Relaxed surfaces of WNiP (P-62m)

Miller indices refer to the conventional cell with roughly a = 5.8 Å, c = 3.8 Å. A slab's termination, or an adsorbate's site, needn't be the most stable one. Unless it was free, the lattice is the bulk crystal's, which may come from another functional.

A (11-21) slab (12 Ni, 12 P and 12 W atoms), relaxed in r2SCAN with the first 20 atoms held:
36
Lattice="6.9093 0 0 -0.37 6.8994 0 0 0 22.7764" pbc="T T F"
P 5.52 3.3 6.019
P 3 5.689 6.019
W 4.117 1.021 6.529
W 0.799 4.166 6.529
Ni 6.721 1.576 6.715
Ni 1.213 6.795 6.715
W 5.502 5.805 6.918
P 2.008 2.118 7.103
Ni 3.64 3.841 7.114
P 5.511 0.955 8.416
P 0.658 5.554 8.416
W 6.124 3.44 8.613
W 3.107 6.299 8.613
Ni 3.698 2.059 8.996
Ni 1.858 3.803 8.996
W 1.051 1.109 9.171
P 4.113 4.339 9.564
Ni 5.754 6.071 9.552
P 3.085 0.825 10.712
P 0.658 3.124 10.712
W 5.518 1.588 10.932
W 1.29 5.595 10.932
Ni 5.715 4.183 11.297
Ni 3.871 5.93 11.297
W 3.135 3.308 11.439
Ni 1.292 1.363 11.818
P 6.201 6.543 11.812
W 3.779 0.901 13.097
W 0.698 3.822 13.097
P 5.213 2.991 13.279
P 2.708 5.366 13.279
Ni 6.373 1.195 13.588
W 5.227 5.514 13.581
Ni 0.852 6.428 13.588
Ni 3.228 3.406 13.99
P 1.679 1.772 14.087

A (11-21) slab (12 Ni, 12 P and 12 W atoms), relaxed in r2SCAN with the first 20 atoms held:
36
Lattice="6.9093 0 0 -0.37 6.8994 0 0 0 22.7764" pbc="T T F"
P 1.661 1.753 6.171
Ni 3.213 3.39 6.271
Ni 6.349 1.175 6.678
W 5.194 5.48 6.663
Ni 0.833 6.403 6.678
P 5.193 2.972 7.008
P 2.69 5.345 7.008
W 3.754 0.887 7.172
W 0.685 3.796 7.172
Ni 1.271 1.341 8.429
P 6.169 6.509 8.416
W 3.107 3.278 8.809
Ni 5.754 4.229 8.984
Ni 3.915 5.972 8.984
W 5.534 1.57 9.368
W 1.271 5.61 9.368
P 3.085 0.825 9.564
P 0.658 3.124 9.564
P 4.113 4.339 10.712
Ni 5.754 6.071 10.725
W 1.083 1.142 11.116
Ni 3.694 2.051 11.265
Ni 1.851 3.798 11.265
W 6.1 3.444 11.692
W 3.112 6.276 11.692
P 5.604 1.011 11.798
P 0.709 5.65 11.798
P 2.045 2.158 13.174
Ni 3.666 3.868 13.159
W 5.542 5.847 13.347
Ni 6.761 1.613 13.581
Ni 1.249 6.838 13.581
W 4.176 1.035 13.695
W 0.81 4.225 13.695
P 5.551 3.34 14.272
P 3.037 5.722 14.272

A (11-21) slab with N added as an adsorbate (1 N, 12 Ni, 12 P and 12 W atoms), relaxed in r2SCAN with the first 20 atoms held:
37
Lattice="6.9093 0 0 -0.37 6.8994 0 0 0 22.7764" pbc="T T F"
P 5.52 3.3 6.019
P 3 5.689 6.019
W 4.117 1.021 6.529
W 0.799 4.166 6.529
Ni 6.721 1.576 6.715
Ni 1.213 6.795 6.715
W 5.502 5.805 6.918
P 2.008 2.118 7.103
Ni 3.64 3.841 7.114
P 5.511 0.955 8.416
P 0.658 5.554 8.416
W 6.124 3.44 8.613
W 3.107 6.299 8.613
Ni 3.698 2.059 8.996
Ni 1.858 3.803 8.996
W 1.051 1.109 9.171
P 4.113 4.339 9.564
Ni 5.754 6.071 9.552
P 3.085 0.825 10.712
P 0.658 3.124 10.712
W 5.536 1.594 10.905
W 1.275 5.583 10.936
Ni 5.751 4.199 11.342
Ni 3.88 5.95 11.291
W 3.121 3.323 11.429
Ni 1.284 1.384 11.834
P 6.192 6.562 11.831
W 3.719 0.917 13.114
P 5.15 2.935 13.171
P 2.748 5.39 13.204
W 0.661 3.858 13.274
Ni 6.378 1.239 13.566
W 5.23 5.531 13.673
Ni 0.921 6.48 13.694
Ni 3.231 3.447 13.981
P 1.679 1.801 14.15
N -0.085 5.067 14.598

A (11-21) slab with N added as an adsorbate (1 N, 12 Ni, 12 P and 12 W atoms), relaxed in r2SCAN with the first 20 atoms held:
37
Lattice="6.9093 0 0 -0.37 6.8994 0 0 0 22.7764" pbc="T T F"
P 5.52 3.3 6.019
P 3 5.689 6.019
W 4.117 1.021 6.529
W 0.799 4.166 6.529
Ni 6.721 1.576 6.715
Ni 1.213 6.795 6.715
W 5.502 5.805 6.918
P 2.008 2.118 7.103
Ni 3.64 3.841 7.114
P 5.511 0.955 8.416
P 0.658 5.554 8.416
W 6.124 3.44 8.613
W 3.107 6.299 8.613
Ni 3.698 2.059 8.996
Ni 1.858 3.803 8.996
W 1.051 1.109 9.171
P 4.113 4.339 9.564
Ni 5.754 6.071 9.552
P 3.085 0.825 10.712
P 0.658 3.124 10.712
W 5.536 1.589 10.926
W 1.29 5.613 10.926
Ni 5.723 4.186 11.292
Ni 3.873 5.939 11.292
W 3.13 3.303 11.45
Ni 1.276 1.346 11.833
P 6.181 6.521 11.776
W 3.737 0.925 13.083
W 0.724 3.781 13.083
P 5.225 2.972 13.247
P 2.688 5.376 13.247
Ni 6.389 1.213 13.704
W 5.241 5.53 13.674
Ni 0.869 6.445 13.703
Ni 3.291 3.472 13.996
P 1.757 1.854 14.105
N 6.19 6.531 14.851

A (11-21) slab with O added as an adsorbate (12 Ni, 1 O, 12 P and 12 W atoms), relaxed in r2SCAN with the first 20 atoms held:
37
Lattice="6.9093 0 0 -0.37 6.8994 0 0 0 22.7764" pbc="T T F"
P 5.52 3.3 6.019
P 3 5.689 6.019
W 4.117 1.021 6.529
W 0.799 4.166 6.529
Ni 6.721 1.576 6.715
Ni 1.213 6.795 6.715
W 5.502 5.805 6.918
P 2.008 2.118 7.103
Ni 3.64 3.841 7.114
P 5.511 0.955 8.416
P 0.658 5.554 8.416
W 6.124 3.44 8.613
W 3.107 6.299 8.613
Ni 3.698 2.059 8.996
Ni 1.858 3.803 8.996
W 1.051 1.109 9.171
P 4.113 4.339 9.564
Ni 5.754 6.071 9.552
P 3.085 0.825 10.712
P 0.658 3.124 10.712
W 5.537 1.578 10.906
W 1.284 5.588 10.935
Ni 5.727 4.194 11.3
Ni 3.882 5.945 11.296
W 3.127 3.318 11.443
Ni 1.293 1.39 11.837
P 6.196 6.546 11.833
W 3.76 0.915 13.106
P 5.176 2.947 13.177
W 0.689 3.86 13.176
P 2.806 5.39 13.24
Ni 6.38 1.216 13.554
W 5.333 5.436 13.671
Ni 0.967 6.485 13.65
Ni 3.264 3.447 14.011
P 1.705 1.814 14.102
O 0.015 5.085 14.705

A (11-21) slab with O added as an adsorbate (12 Ni, 1 O, 12 P and 12 W atoms), relaxed in r2SCAN with the first 20 atoms held:
37
Lattice="6.9093 0 0 -0.37 6.8994 0 0 0 22.7764" pbc="T T F"
P 5.52 3.3 6.019
P 3 5.689 6.019
W 4.117 1.021 6.529
W 0.799 4.166 6.529
Ni 6.721 1.576 6.715
Ni 1.213 6.795 6.715
W 5.502 5.805 6.918
P 2.008 2.118 7.103
Ni 3.64 3.841 7.114
P 5.511 0.955 8.416
P 0.658 5.554 8.416
W 6.124 3.44 8.613
W 3.107 6.299 8.613
Ni 3.698 2.059 8.996
Ni 1.858 3.803 8.996
W 1.051 1.109 9.171
P 4.113 4.339 9.564
Ni 5.754 6.071 9.552
P 3.085 0.825 10.712
P 0.658 3.124 10.712
W 5.537 1.576 10.909
W 1.277 5.613 10.909
Ni 5.736 4.217 11.327
Ni 3.904 5.954 11.327
W 3.138 3.311 11.459
Ni 1.297 1.369 11.811
P 6.179 6.52 11.87
W 3.753 0.935 13.101
W 0.733 3.798 13.101
P 5.203 3.01 13.215
P 2.727 5.356 13.214
Ni 6.373 1.23 13.511
Ni 0.887 6.43 13.512
Ni 3.249 3.428 14.013
W 5.208 5.495 13.984
P 1.684 1.777 14.107
O 5.458 5.761 15.644
